Relaxed structures: Hf2Mn3Ga

In Hf2Mn3Ga, one Ga atom in 6 was replaced by Al or Pb. All runs used one cell of 36 atoms, in which the atoms and the lattice relaxed.

Al substituting for Ga in Hf2Mn3Ga (P63/mmc), 1 in 6, relaxed in r2SCAN:
{"group": "P-31m", "cell": {"a": 8.533, "c": 8.187}, "sites": [["Al", "1a", 0, 0, 0], ["Ga", "1b", 0, 0, 0.5], ["Ga", "2c", "1/3", "2/3", 0], ["Ga", "2d", "1/3", "2/3", 0.5], ["Hf", "6k", 0, 0.3335, 0.0688], ["Hf", "6k", 0, 0.3336, 0.4316], ["Mn", "6k", 0, 0.1775, 0.75], ["Mn", "12l", 0.1556, 0.4889, 0.7498]]}

Al substituting for Ga in Hf2Mn3Ga (P63/mmc), 1 in 6, relaxed in PBEsol:
{"group": "P-31m", "cell": {"a": 8.488, "c": 8.122}, "sites": [["Al", "1a", 0, 0, 0], ["Ga", "1b", 0, 0, 0.5], ["Ga", "2c", "1/3", "2/3", 0], ["Ga", "2d", "1/3", "2/3", 0.5], ["Hf", "6k", 0, 0.3335, 0.068], ["Hf", "6k", 0, 0.3336, 0.4323], ["Mn", "6k", 0, 0.1764, 0.7499], ["Mn", "12l", 0.1563, 0.4897, 0.7499]]}

Pb substituting for Ga in Hf2Mn3Ga (P63/mmc), 1 in 6, relaxed in r2SCAN:
{"group": "P-31m", "cell": {"a": 8.603, "c": 8.212}, "sites": [["Ga", "1b", 0, 0, 0.5], ["Ga", "2c", "1/3", "2/3", 0], ["Ga", "2d", "1/3", "2/3", 0.5], ["Hf", "6k", 0, 0.3338, 0.4323], ["Hf", "6k", 0, 0.3399, 0.0708], ["Mn", "6k", 0, 0.1901, 0.7436], ["Mn", "12l", 0.1589, 0.49, 0.7497], ["Pb", "1a", 0, 0, 0]]}

Pb substituting for Ga in Hf2Mn3Ga (P63/mmc), 1 in 6, relaxed in PBEsol:
{"group": "P-31m", "cell": {"a": 8.553, "c": 8.151}, "sites": [["Ga", "1b", 0, 0, 0.5], ["Ga", "2c", "1/3", "2/3", 0], ["Ga", "2d", "1/3", "2/3", 0.5], ["Hf", "6k", 0, 0.3338, 0.4327], ["Hf", "6k", 0, 0.3397, 0.07], ["Mn", "6k", 0, 0.1885, 0.7432], ["Mn", "12l", 0.1591, 0.4912, 0.7496], ["Pb", "1a", 0, 0, 0]]}
